Relaxed point defects in TaSb11Li4O32 (Fmmm)

Each is one defect in a periodic cell, named by the atoms that it adds and removes. Nearby atoms may have rearranged, and its site needn't be the most stable one. Unless it was free, the lattice is the bulk crystal's, which may come from another functional.

O in place of one Sb atom (Li8O65Sb21Ta2, charge -5), loosely relaxed in r2SCAN:
96
Lattice="6.7075 6.4919 0 -6.7075 6.4919 0 0 0 12.3368" pbc="T T T"
Li -3.36 3.298 0.017
O -1.291 3.278 0.023
O 1.318 3.261 0.016
Li -3.356 9.592 0.036
O 1.282 9.693 0.022
O 3.558 4.691 1.247
O -3.32 8.312 1.348
O -0.027 1.279 1.397
O -0.026 11.658 1.393
Sb 0.032 3.248 1.529
O 0.029 5.213 1.469
O -0.01 7.721 1.463
Sb -0.065 9.684 1.511
O -3.374 4.554 1.579
Sb -3.336 6.521 1.644
Sb 3.376 6.629 1.579
O 3.355 8.555 1.56
O 3.134 4.151 2.431
O 2.043 6.574 3.023
O 4.679 6.562 3.043
O 1.138 3.171 3.111
Sb -3.38 3.297 3.116
O -1.364 3.253 3.097
O -4.692 6.408 3.083
O -2.025 6.381 3.12
Li -0.018 6.471 3.094
O -1.216 9.722 3.07
O 1.305 9.729 3.092
Li 0.012 12.97 3.098
Sb 3.351 6.446 4.531
O -3.383 4.549 4.631
Sb -3.376 6.543 4.566
O 3.341 8.436 4.572
O -0.016 1.228 4.728
Sb 0.037 3.193 4.69
Sb -0.117 9.747 4.669
O -0.048 11.709 4.72
O 0.027 5.171 4.781
O -0.034 7.775 4.767
O -3.347 8.351 4.782
O 3.357 4.67 4.918
Li -3.38 9.702 6.056
O 1.262 9.752 6.14
O -1.307 3.208 6.174
O 1.298 3.173 6.21
Ta -0.009 6.477 6.196
O -1.344 9.748 6.212
Li 3.33 9.719 6.159
Sb -0.019 12.963 6.225
O -4.684 6.379 6.271
O -2.062 6.373 6.272
O 2.031 6.622 6.253
O 4.66 6.625 6.258
Sb -0.012 9.729 7.632
O 0.011 1.26 7.729
Sb -0.006 3.214 7.655
O 0.03 5.164 7.669
O -0.043 7.786 7.675
O -0.04 11.685 7.722
O -3.37 4.496 7.787
O 3.339 4.518 7.795
Sb -3.368 6.47 7.782
Sb 3.343 6.482 7.751
O -3.362 8.434 7.792
O 3.343 8.46 7.789
Li -0.002 6.476 9.232
O 2.039 6.499 9.24
O 4.65 6.497 9.247
O -1.276 3.238 9.279
O 1.276 3.226 9.272
O -2.047 6.447 9.252
O -4.667 6.455 9.273
Sb -3.357 9.722 9.254
O -1.283 9.716 9.264
O 1.263 9.723 9.261
Sb 3.348 9.722 9.261
Li -0.009 12.969 9.28
O -3.368 4.495 10.736
O 3.345 4.513 10.737
Sb -3.344 6.468 10.736
Sb 3.345 6.482 10.715
O -3.355 8.434 10.727
O 3.338 8.455 10.737
O 0.057 5.196 10.806
O -0.012 7.747 10.806
O -0.051 11.653 10.848
O 0.026 1.3 10.854
Sb 0.016 3.244 10.893
Sb -0.008 9.704 10.877
O -2.03 6.346 12.243
O -4.661 6.374 12.244
O 4.646 6.591 12.238
Ta -6.675 6.469 12.316
Sb -0.008 6.468 12.304
O 2.052 6.56 12.27
O -1.319 9.665 12.316

O in place of one Sb atom (Li8O65Sb21Ta2, charge -2, atomic moments summing to 0.9 μB), loosely relaxed in r2SCAN:
96
Lattice="6.7075 6.4919 0 -6.7075 6.4919 0 0 0 12.3368" pbc="T T T"
O -4.589 6.493 0.005
O 4.588 6.486 0.019
O -1.3 9.635 0.003
O 1.307 9.645 0.009
Li -3.289 9.735 0.04
Ta 0.007 0.086 0.11
O -1.226 3.483 0.055
Li 3.274 9.743 0.064
O -0.213 3.796 1.042
O -0.012 1.236 1.438
O -0.209 5.177 1.358
O 0.006 7.684 1.484
Sb -0.006 9.687 1.489
O -0.006 11.622 1.454
O -3.385 4.522 1.616
O 3.401 4.52 1.616
Sb -3.336 6.488 1.628
Sb 3.34 6.483 1.631
O -3.285 8.446 1.616
O 3.294 8.448 1.614
Li -0.005 0.053 3.053
Sb -3.288 3.231 3.129
Sb 3.26 3.233 3.115
O -2.031 6.436 3.11
Li -0.011 6.442 3.143
O 2.017 6.417 3.094
O -4.664 6.525 3.078
O 4.653 6.533 3.093
O -1.274 9.693 3.093
O 1.269 9.7 3.089
O 1.342 3.266 3.208
O -1.38 3.233 3.258
Sb 0.001 3.192 4.598
O -3.471 4.533 4.611
O 3.457 4.527 4.605
Sb -3.371 6.481 4.56
Sb 3.349 6.475 4.563
O -3.274 8.429 4.607
O 3.228 8.42 4.611
O 0.015 1.218 4.695
O 0.002 7.787 4.743
Sb -0.003 9.746 4.69
O -0.003 11.701 4.683
O -0.004 5.186 4.762
O -1.308 3.193 6.147
O 1.307 3.202 6.142
O -4.628 6.489 6.197
O -2.1 6.466 6.188
Ta -0.005 6.464 6.165
O 2.095 6.462 6.194
O 4.626 6.499 6.189
Li -3.356 9.726 6.16
Li 3.36 9.726 6.17
O -1.3 9.754 6.183
O 1.314 9.762 6.172
Sb -0.002 12.97 6.18
Sb 0.002 3.211 7.582
O 0 5.175 7.625
O 0.014 7.786 7.622
Sb 0.018 9.738 7.639
O 0.004 1.249 7.681
O 0.005 11.704 7.676
O -3.345 4.517 7.779
O 3.363 4.523 7.76
Sb -3.36 6.484 7.789
Sb 3.362 6.489 7.788
O -3.342 8.449 7.76
O 3.351 8.456 7.778
O 1.291 3.241 9.205
O -1.255 3.252 9.241
Li 0.002 6.489 9.197
O 4.68 6.502 9.247
Sb -3.337 9.734 9.236
O -1.264 9.72 9.232
O 1.297 9.729 9.249
Sb -3.331 3.24 9.264
O -4.672 6.483 9.261
O -2.046 6.485 9.255
O 2.061 6.491 9.27
Li -0.008 12.965 9.306
O 3.428 4.52 10.718
Sb -3.366 6.488 10.726
Sb 3.39 6.484 10.732
O -3.358 8.459 10.722
Sb 0.065 3.256 10.841
O -3.334 4.513 10.759
O 0.001 5.236 10.792
O 0.009 7.803 10.758
O 3.419 8.464 10.768
O -0.066 1.321 10.885
Sb 0.006 9.781 10.871
O -0.001 11.674 10.853
O 1.499 3.287 12.122
Sb 0.001 6.554 12.227
O -2.08 6.521 12.3
O 2.071 6.47 12.316

O in place of one Sb atom (Li8O65Sb21Ta2, charge -4, atomic moments summing to 0.9 μB), loosely relaxed in r2SCAN:
96
Lattice="6.7075 6.4919 0 -6.7075 6.4919 0 0 0 12.3368" pbc="T T T"
Li -3.37 3.304 0.016
O -1.306 3.28 0.005
O 1.309 3.264 0.016
Li -3.359 9.586 0.024
O 1.279 9.693 0.019
O 3.556 4.644 1.348
O -0.048 1.277 1.383
O -3.341 8.323 1.358
O -0.029 11.656 1.391
Sb -0.003 3.243 1.514
O 0.019 5.212 1.47
O 0.001 7.717 1.46
Sb -0.061 9.682 1.508
O -3.371 4.556 1.582
Sb -3.34 6.528 1.648
Sb 3.365 6.642 1.592
O 3.346 8.562 1.562
O 3.147 4.119 2.522
O 2.042 6.558 3.03
O 4.68 6.58 3.034
O 1.112 3.146 3.086
Sb -3.383 3.31 3.118
O -1.361 3.258 3.102
O -4.696 6.41 3.082
O -2.024 6.389 3.115
Li -6.696 6.483 3.094
Li -0.022 6.475 3.093
O -1.195 9.711 3.073
O 1.304 9.737 3.093
Sb 3.364 6.468 4.539
O -3.381 4.554 4.63
Sb -3.377 6.552 4.558
O 3.334 8.451 4.571
O -0.021 1.232 4.725
Sb 0.041 3.196 4.686
Sb -0.108 9.753 4.671
O -0.05 11.719 4.72
O 0.032 5.17 4.775
O -0.021 7.779 4.773
O -3.344 8.363 4.764
O 3.416 4.675 4.863
Li -3.366 9.713 6.044
O 1.265 9.764 6.142
O -1.304 3.208 6.166
O 1.308 3.179 6.199
Ta -0.012 6.478 6.191
Sb 6.693 6.478 6.223
O -1.336 9.745 6.214
Li 3.332 9.727 6.163
O -4.681 6.391 6.267
O -2.065 6.382 6.271
O 2.053 6.602 6.251
O 4.66 6.628 6.267
Sb -0.004 3.217 7.639
Sb -0.005 9.732 7.634
O 0.016 1.262 7.727
O 0.035 5.162 7.659
O -0.023 7.787 7.664
O -0.04 11.691 7.719
O -3.369 4.494 7.792
O 3.344 4.516 7.789
Sb -3.371 6.469 7.784
Sb 3.347 6.485 7.769
O -3.362 8.437 7.787
O 3.337 8.462 7.792
O -2.046 6.452 9.249
Li -0.002 6.475 9.229
O 2.035 6.492 9.246
Sb -3.357 9.722 9.247
O -1.271 3.237 9.268
O 1.272 3.226 9.265
O -4.669 6.456 9.271
O 4.656 6.495 9.255
O -1.281 9.71 9.26
O 1.26 9.724 9.263
Sb 3.349 9.719 9.262
Li -0.008 12.969 9.28
O -3.365 4.492 10.732
O 3.345 4.507 10.735
Sb -3.344 6.466 10.727
Sb 3.343 6.479 10.71
O -3.359 8.435 10.717
O 3.337 8.451 10.74
O 0.051 5.197 10.806
O -0.003 7.74 10.811
O 0.01 1.298 10.862
Sb 0.012 3.242 10.886
Sb -0.01 9.7 10.877
O -0.06 11.649 10.853
O -4.657 6.376 12.239
O -2.039 6.361 12.244
Ta -6.67 6.462 12.316
Sb -0.015 6.463 12.307
O 2.06 6.528 12.285
O 4.618 6.555 12.264
O -1.323 9.663 12.316

Li in place of one O atom (Li9O63Sb22Ta2, charge +1), loosely relaxed in r2SCAN:
96
Lattice="6.7075 6.4919 0 -6.7075 6.4919 0 0 0 12.3368" pbc="T T T"
O -1.315 3.217 0.008
O -2.086 6.498 0.043
O 4.635 6.499 0.013
O -1.3 9.682 0.023
Sb 0 3.266 1.455
O -0.01 5.218 1.492
O 0.037 7.746 1.496
Sb 0.045 9.702 1.463
O 0.054 11.668 1.473
O 0.15 1.277 1.551
O -3.368 4.465 1.624
O 3.38 4.523 1.562
Sb 3.319 6.482 1.587
O 3.346 8.43 1.578
Sb -3.311 6.435 1.656
O -3.537 8.437 1.707
Li 6.385 6.22 3.042
O -1.264 3.213 3.082
O 1.266 3.284 3.088
Sb 3.419 3.317 3.082
O -1.918 6.497 3.094
Li 0.059 6.487 3.104
O 2.037 6.452 3.092
O 4.611 6.482 3.077
Li -5.288 7.853 3.078
O -1.242 9.736 3.086
O 1.292 9.705 3.082
Sb 3.37 9.67 3.081
O -3.366 4.475 4.538
Sb -3.284 6.437 4.531
O -3.545 8.423 4.454
O 0.132 1.261 4.587
O 3.375 4.52 4.603
Sb 3.333 6.483 4.576
O 3.342 8.434 4.588
O 0.084 11.714 4.628
Sb -0.009 3.261 4.707
O -0.01 5.201 4.733
O 0.04 7.788 4.739
Sb 0.051 9.737 4.701
Sb -6.661 6.489 6.142
O -2.092 6.5 6.145
O 4.666 6.496 6.14
O -1.299 9.769 6.134
O -1.317 3.166 6.156
O 1.308 3.228 6.169
O -4.61 6.467 6.184
Ta 0.025 6.495 6.198
O 2.108 6.473 6.195
Li -3.369 9.713 6.181
Li 3.351 9.716 6.19
O 1.33 9.771 6.189
O 0.018 1.255 7.64
Sb 0 3.212 7.64
O -0.023 5.17 7.606
O -0.009 7.805 7.612
Sb -0.005 9.765 7.64
O -0.01 11.719 7.643
O -3.332 4.512 7.765
O 3.393 4.515 7.762
Sb -3.37 6.482 7.785
Sb 3.411 6.481 7.787
O 3.377 8.444 7.767
O -3.354 8.454 7.762
Li -6.69 6.484 9.248
O -2.041 6.492 9.24
Li 0.007 6.48 9.245
O 2.07 6.47 9.236
O -1.259 3.216 9.251
O 1.27 3.241 9.252
O -4.672 6.474 9.266
O 4.71 6.483 9.271
Sb -3.35 9.729 9.253
O -1.264 9.739 9.254
O 1.268 9.741 9.253
Sb 3.356 9.726 9.252
O -3.319 4.51 10.74
O 3.376 4.515 10.742
Sb -3.343 6.481 10.724
Sb 3.372 6.481 10.72
O 3.36 8.445 10.736
O -3.341 8.452 10.741
O -0.039 5.222 10.838
O -0.012 7.736 10.831
O 0.016 1.307 10.929
Sb -0.003 3.269 10.86
Sb -0.005 9.689 10.86
O -0.004 11.656 10.937
O 1.311 3.293 12.324
Ta -6.664 6.479 12.318
O -4.605 6.465 12.3
Sb 0.001 6.483 12.334
O 2.075 6.47 12.316
Li -3.368 9.713 12.32
O 1.328 9.688 12.312
Li 3.351 9.712 12.314

Li in place of one O atom (Li9O63Sb22Ta2, charge +3), loosely relaxed in r2SCAN:
96
Lattice="6.7075 6.4919 0 -6.7075 6.4919 0 0 0 12.3368" pbc="T T T"
O 1.304 3.31 0.014
Ta -6.687 6.475 -0.001
O -4.549 6.465 0.003
O 2.119 6.466 0.002
O 4.647 6.493 0.034
O -1.314 9.674 0.01
Sb -0.03 3.277 1.448
Sb -3.123 6.444 1.431
O -0.085 5.238 1.486
O -0.03 7.728 1.493
Sb 0.021 9.695 1.451
O 0.054 11.664 1.495
O 0.125 1.284 1.564
O 3.383 4.479 1.571
Sb 3.341 6.477 1.597
O 3.354 8.457 1.584
O -3.522 4.586 1.673
O -3.676 8.279 1.764
Li 6.378 6.237 3.048
Li 1.383 1.401 3.067
O -1.309 3.271 3.08
O 1.25 3.294 3.088
Sb 3.385 3.288 3.087
O 2.048 6.445 3.089
O -2.08 6.478 3.086
Li 0.082 6.488 3.106
O 4.62 6.478 3.078
O -1.29 9.673 3.084
O 1.26 9.677 3.083
Sb 3.329 9.682 3.084
O -3.662 8.284 4.412
O -3.496 4.579 4.503
O 0.112 1.263 4.571
O 3.37 4.482 4.598
Sb 3.354 6.478 4.568
O 3.34 8.456 4.584
O 0.091 11.704 4.609
Sb -0.036 3.278 4.715
O -0.075 5.222 4.73
Sb -3.118 6.443 4.739
O -0.017 7.763 4.734
Sb 0.028 9.717 4.713
Sb -6.665 6.484 6.12
O 4.676 6.491 6.117
O -1.314 9.759 6.143
O -1.333 3.178 6.165
O 1.301 3.235 6.15
Li 3.321 3.264 6.219
O -4.564 6.465 6.157
Ta 0.131 6.494 6.239
O 2.152 6.469 6.179
Li 3.331 9.701 6.207
O 1.325 9.753 6.176
O -2.004 6.511 6.277
O 0.039 1.245 7.615
Sb 0.005 3.201 7.642
O 0.019 5.161 7.611
O 0.034 7.809 7.619
Sb 0 9.772 7.639
O 0.012 11.726 7.622
O -3.341 4.522 7.766
O 3.414 4.522 7.761
Sb -3.378 6.487 7.82
Sb 3.457 6.484 7.793
O 3.398 8.445 7.761
O -3.368 8.453 7.762
O 1.279 3.228 9.248
Li -6.69 6.483 9.241
O -2.036 6.5 9.243
Li 0.035 6.48 9.246
O 2.103 6.474 9.226
O 1.275 9.754 9.25
O -1.253 3.212 9.254
O -4.704 6.479 9.264
O 4.746 6.488 9.281
Sb -3.345 9.737 9.253
O -1.254 9.741 9.257
Sb 3.361 9.725 9.251
O -3.335 4.521 10.739
O 3.382 4.522 10.744
Sb -3.359 6.486 10.684
Sb 3.394 6.486 10.712
O 3.367 8.446 10.742
O -3.362 8.451 10.743
O 0.023 5.22 10.824
O 0.053 7.738 10.816
Sb 0.012 3.271 10.855
Sb 0.012 9.687 10.863
O 0.044 1.307 10.963
O 0.027 11.658 10.962
O -1.989 6.51 12.24
O -1.329 3.238 12.331
Li 3.325 3.273 12.28
Sb 0.09 6.486 12.306
O 1.327 9.67 12.333
Li 3.334 9.691 12.293

Li in place of one O atom (Li9O63Sb22Ta2, charge -1), loosely relaxed in r2SCAN:
96
Lattice="6.7075 6.4919 0 -6.7075 6.4919 0 0 0 12.3368" pbc="T T T"
Ta 0.001 0.036 0.001
Li 3.352 3.253 -0.001
O -4.62 6.527 0.017
O -2.077 6.49 0.004
O 2.077 6.495 0.006
O 4.624 6.541 0.02
O -0.005 11.651 1.406
O 0.033 1.328 1.502
Sb -0.037 3.342 1.452
O -0.002 5.285 1.474
O -0.007 7.752 1.502
Sb 0.009 9.693 1.458
O -3.472 4.547 1.561
O 3.478 4.568 1.564
Sb -3.33 6.483 1.613
Sb 3.34 6.515 1.62
O -3.344 8.437 1.588
O 3.296 8.458 1.568
O 1.372 3.295 2.876
O -1.381 3.376 2.898
Sb -3.357 3.256 3.049
Sb 3.372 3.283 3.044
Li -0.339 12.391 3.046
Li 1.041 1.441 3.114
O -4.658 6.454 3.113
O -2.034 6.477 3.1
Li 0.001 6.462 3.124
O 2.033 6.466 3.098
O 4.648 6.556 3.115
O -1.274 9.718 3.055
O 1.275 9.694 3.055
O -3.453 8.447 4.515
O -3.337 4.508 4.568
O 3.359 4.526 4.559
Sb -3.312 6.466 4.603
Sb 3.318 6.499 4.598
O 3.351 8.469 4.555
O -0.002 7.755 4.727
Sb 0.009 9.696 4.713
O 0 11.605 4.659
Sb -0.084 3.142 4.819
O -0.032 5.139 4.807
Sb -0.004 0.087 6.181
Li 3.32 3.239 6.185
Ta -0.001 6.448 6.219
O -4.531 6.463 6.202
O -2.056 6.51 6.195
O 2.046 6.498 6.19
O 4.522 6.476 6.207
O -1.328 9.721 6.174
O 1.319 9.726 6.19
Li 3.336 9.732 6.2
O -1.37 3.21 6.35
O 1.304 3.199 6.311
O -0.01 7.812 7.638
Sb -0.012 9.774 7.636
Sb -0.003 3.204 7.74
O -0.002 5.19 7.675
O -0.009 11.726 7.654
O -3.377 4.531 7.807
O 3.346 4.527 7.802
Sb -3.353 6.498 7.806
Sb 3.337 6.496 7.808
O -3.333 8.465 7.811
O 3.307 8.461 7.816
O -0.008 1.291 7.892
Li -0.006 6.518 9.247
O -1.295 3.295 9.332
O 1.283 3.292 9.335
Sb 3.354 3.258 9.284
O -4.668 6.509 9.292
O -2.039 6.484 9.275
O 2.026 6.481 9.281
O 4.656 6.496 9.289
Sb 3.336 9.749 9.283
O -1.276 9.767 9.272
O 1.254 9.761 9.272
Li -0.005 12.959 9.278
Sb -3.353 6.502 10.743
Sb 3.347 6.501 10.745
O -3.394 4.537 10.772
O 3.381 4.537 10.776
O -0.008 5.259 10.845
O -0.01 7.774 10.828
O -3.34 8.467 10.767
O 3.334 8.466 10.764
O -0.006 1.336 10.939
Sb -0.007 3.304 10.885
Sb -0.009 9.733 10.862
O -0.001 11.696 10.935
O -1.337 3.297 12.321
O 1.299 3.311 12.335
Sb 0.002 6.522 12.322
O -1.313 9.688 12.333
O 1.307 9.686 12.32
Li 3.331 9.747 12.33

Li in place of one O atom (Li9O63Sb22Ta2, charge -3), loosely relaxed in r2SCAN:
96
Lattice="6.7075 6.4919 0 -6.7075 6.4919 0 0 0 12.3368" pbc="T T T"
Li -3.325 3.238 0.009
O -1.249 3.262 0.031
O -0.043 1.137 1.407
O 0.007 11.649 1.435
Sb 0.131 3.187 1.491
O 0.09 5.306 1.464
O -0.063 7.794 1.471
O -3.244 8.365 1.494
Sb -0.033 9.73 1.465
O -3.485 4.519 1.584
O 3.198 4.617 1.608
Sb -3.364 6.457 1.603
Sb 3.383 6.529 1.593
O 3.323 8.468 1.56
Li 1.266 5.018 3.003
O -1.444 3.24 3.136
O -2.062 6.38 3.087
O 4.681 6.526 3.073
O -4.668 6.579 3.095
O 2.063 6.619 3.104
Li -0.204 6.767 3.1
Sb -3.455 9.621 3.143
O -1.309 9.739 3.089
O 1.246 9.691 3.088
Sb 3.343 9.73 3.098
Li -0.004 12.925 3.072
Sb 0.138 3.127 4.631
O -3.496 4.515 4.602
O 3.341 4.613 4.635
Sb -3.356 6.444 4.574
Sb 3.408 6.524 4.58
O 3.309 8.458 4.627
O -0.037 1.135 4.738
O 0.133 5.287 4.651
O -0.06 7.8 4.741
O -3.154 8.342 4.73
Sb -0.034 9.731 4.704
O 0.007 11.665 4.686
O -1.23 3.239 6.107
Li -3.318 3.235 6.162
O -4.625 6.448 6.218
O -2.067 6.35 6.199
Ta 0.016 6.421 6.168
O 2.09 6.525 6.211
O 4.645 6.485 6.233
Li -3.34 9.727 6.2
O 1.301 9.729 6.174
O -1.324 9.795 6.201
Sb 0.01 12.911 6.217
O 1.372 3.146 6.272
Sb 0.013 3.182 7.62
O 0.031 5.157 7.63
O -0.026 7.768 7.611
Sb 0.002 9.706 7.637
O -0.027 1.221 7.694
O 0.028 11.667 7.716
O -3.366 4.488 7.768
O 3.352 4.506 7.782
Sb -3.336 6.456 7.779
Sb 3.353 6.471 7.79
O -3.297 8.417 7.775
O 3.384 8.441 7.765
O -1.275 3.24 9.233
O 1.282 3.2 9.242
O -2.023 6.425 9.241
Li -0.002 6.462 9.226
O 2.03 6.499 9.243
O -1.276 9.712 9.243
Sb 3.355 9.708 9.249
O -4.646 6.474 9.257
O 4.666 6.462 9.255
Sb -3.365 9.707 9.25
O 1.28 9.678 9.25
Li 0 12.953 9.266
O -3.352 4.49 10.732
O 3.349 4.505 10.723
Sb -3.329 6.459 10.719
Sb 3.346 6.47 10.708
O -3.296 8.421 10.724
O 3.39 8.441 10.731
O -0.045 1.268 10.837
Sb -0.007 3.25 10.847
O 0.011 5.214 10.819
O -0.049 7.746 10.807
O 0.013 11.627 10.831
Sb -0.015 9.699 10.86
O 1.359 3.187 12.183
Li 3.336 3.231 12.329
O -2.072 6.403 12.301
O -4.621 6.453 12.284
Sb 0.005 6.498 12.31
O 4.621 6.468 12.281
O 2.078 6.557 12.277
O -1.337 9.73 12.312
O 1.292 9.66 12.319
Ta 0.004 12.97 12.277

Li in place of one O atom (Li9O63Sb22Ta2, charge +2, atomic moments summing to 0.7 μB), loosely relaxed in r2SCAN:
96
Lattice="6.7075 6.4919 0 -6.7075 6.4919 0 0 0 12.3368" pbc="T T T"
O -1.322 3.228 0.001
O 1.306 3.307 0.002
O 4.644 6.496 0.021
O -1.308 9.679 0.016
Sb -0.017 3.273 1.454
O -0.052 5.23 1.488
Sb -3.219 6.439 1.539
O 0.001 7.737 1.493
Sb 0.032 9.7 1.458
O 0.056 11.667 1.486
O 0.14 1.281 1.558
O -3.455 4.516 1.648
O 3.387 4.502 1.564
Sb 3.336 6.479 1.592
O 3.353 8.44 1.579
O -3.629 8.36 1.746
Li 6.39 6.24 3.047
Li 1.426 1.394 3.066
O -1.291 3.24 3.082
O 1.254 3.298 3.087
Sb 3.401 3.309 3.085
O 2.048 6.446 3.089
O -1.992 6.489 3.089
Li 0.085 6.489 3.107
O 4.619 6.478 3.079
O -1.268 9.703 3.085
O 1.274 9.683 3.082
Sb 3.346 9.671 3.083
O -3.62 8.356 4.424
O -3.439 4.518 4.519
O 0.129 1.261 4.577
O 3.373 4.503 4.605
Sb -3.209 6.44 4.636
Sb 3.347 6.48 4.572
O 3.34 8.442 4.588
O 0.089 11.706 4.618
Sb -0.022 3.268 4.709
O -0.043 5.211 4.732
O 0.012 7.772 4.736
Sb 0.038 9.724 4.705
Sb -6.662 6.485 6.129
O 4.673 6.494 6.129
O -1.308 9.761 6.138
O -1.325 3.17 6.16
O 1.303 3.233 6.161
Li 3.327 3.262 6.212
O -4.588 6.464 6.174
O -2.051 6.504 6.205
Ta 0.084 6.493 6.222
O 2.131 6.47 6.189
Li 3.337 9.699 6.204
O 1.325 9.759 6.184
O 0.028 1.249 7.626
Sb 0.001 3.204 7.641
O -0.004 5.164 7.61
O 0.011 7.806 7.617
Sb -0.005 9.768 7.64
O -0.002 11.722 7.632
O -3.334 4.517 7.766
O 3.408 4.519 7.763
Sb -3.371 6.485 7.802
Sb 3.439 6.483 7.789
O 3.389 8.444 7.765
O -3.362 8.453 7.762
O 1.275 3.235 9.25
Li -6.689 6.481 9.242
O -2.039 6.498 9.242
Li 0.023 6.48 9.246
O 2.091 6.47 9.229
O -1.256 3.211 9.253
O -4.687 6.475 9.264
O 4.731 6.488 9.278
Sb -3.348 9.731 9.253
O -1.26 9.739 9.257
O 1.271 9.748 9.25
Sb 3.357 9.726 9.252
O -3.326 4.516 10.738
O 3.379 4.519 10.742
Sb -3.352 6.483 10.703
Sb 3.383 6.484 10.718
O 3.361 8.445 10.738
O -3.356 8.451 10.743
O -0.007 5.222 10.828
O 0.024 7.738 10.822
O 0.034 1.309 10.948
Sb 0.005 3.27 10.858
Sb 0.004 9.689 10.861
O 0.013 11.657 10.95
Li 3.33 3.265 12.29
Ta -6.675 6.478 12.329
O -4.576 6.463 12.319
O -2.039 6.504 12.314
Sb 0.049 6.485 12.317
O 2.098 6.467 12.328
O 1.326 9.678 12.323
Li 3.339 9.692 12.298

Li in place of one Ta atom (Li9O64Sb22Ta, charge -4), loosely relaxed in r2SCAN:
96
Lattice="6.7075 6.4919 0 -6.7075 6.4919 0 0 0 12.3368" pbc="T T T"
Li 0 0.011 0.012
O -1.333 3.336 0.001
O 1.335 3.337 -0.001
O -4.561 6.49 0.001
O -2.05 6.491 0.001
Sb 0 6.49 0
O 2.05 6.49 -0.001
O 4.563 6.49 0
O -1.333 9.646 0.001
O 1.334 9.647 0
Li -3.352 9.736 0
Li 3.354 9.736 0
Sb 0.002 3.193 1.452
O 0.001 5.2 1.508
O 0.002 7.781 1.507
Sb 0.001 9.789 1.454
O 0.004 1.352 1.589
O -3.366 4.517 1.634
O 3.368 4.517 1.634
Sb -3.416 6.49 1.58
Sb 3.417 6.49 1.577
O -3.367 8.463 1.634
O 3.368 8.463 1.634
O 0.003 11.63 1.597
Li -0.001 0 2.944
Sb -3.353 3.244 3.108
O -4.671 6.49 3.111
O -2.061 6.491 3.073
Li 0.001 6.491 3.053
O 2.065 6.49 3.073
O 4.672 6.491 3.109
Sb -3.352 9.736 3.108
O -1.296 3.314 3.151
O 1.298 3.316 3.152
O -1.296 9.665 3.152
O 1.298 9.664 3.153
Sb -3.358 6.49 4.546
Sb 3.361 6.49 4.547
O -3.363 4.526 4.606
O 3.367 4.526 4.606
O -3.365 8.454 4.606
O 3.367 8.454 4.606
O 0 1.263 4.681
Sb 0.001 3.225 4.688
O 0 5.191 4.742
O 0 7.789 4.741
Sb 0 9.755 4.688
O 0 11.717 4.682
Li -3.353 3.244 6.168
O -1.306 3.221 6.168
O 1.308 3.221 6.168
O -4.627 6.49 6.168
O -2.095 6.491 6.169
Ta 0 6.491 6.169
O 2.096 6.491 6.168
O 4.629 6.49 6.169
Li -3.353 9.736 6.168
O -1.307 9.759 6.169
O 1.308 9.759 6.168
Sb 0.001 12.981 6.169
Sb 0.001 3.226 7.649
O 0.002 5.191 7.595
O 0.002 7.789 7.595
Sb 0.001 9.755 7.649
O 0.001 1.264 7.654
O -3.365 4.527 7.731
O 3.365 4.526 7.73
O -3.367 8.454 7.73
O 3.366 8.454 7.73
O 0.001 11.717 7.655
Sb -3.359 6.49 7.792
Sb 3.359 6.49 7.791
Sb -3.353 3.245 9.229
O -1.297 3.317 9.184
O 1.298 3.316 9.185
O -4.672 6.49 9.228
O 4.672 6.491 9.226
Sb -3.353 9.736 9.229
O -1.297 9.663 9.183
O 1.298 9.665 9.184
O -2.063 6.491 9.264
Li 0.001 6.491 9.284
O 2.064 6.49 9.264
Li 6.705 6.489 9.399
O -0.002 1.353 10.744
O -3.367 4.517 10.703
O 3.368 4.517 10.703
O -3.367 8.463 10.703
O 3.368 8.463 10.703
O -0.002 11.629 10.741
O 0 5.201 10.829
Sb -3.416 6.49 10.758
Sb 3.418 6.49 10.758
O 0.001 7.782 10.83
Sb 0 3.194 10.884
Sb 0 9.789 10.883
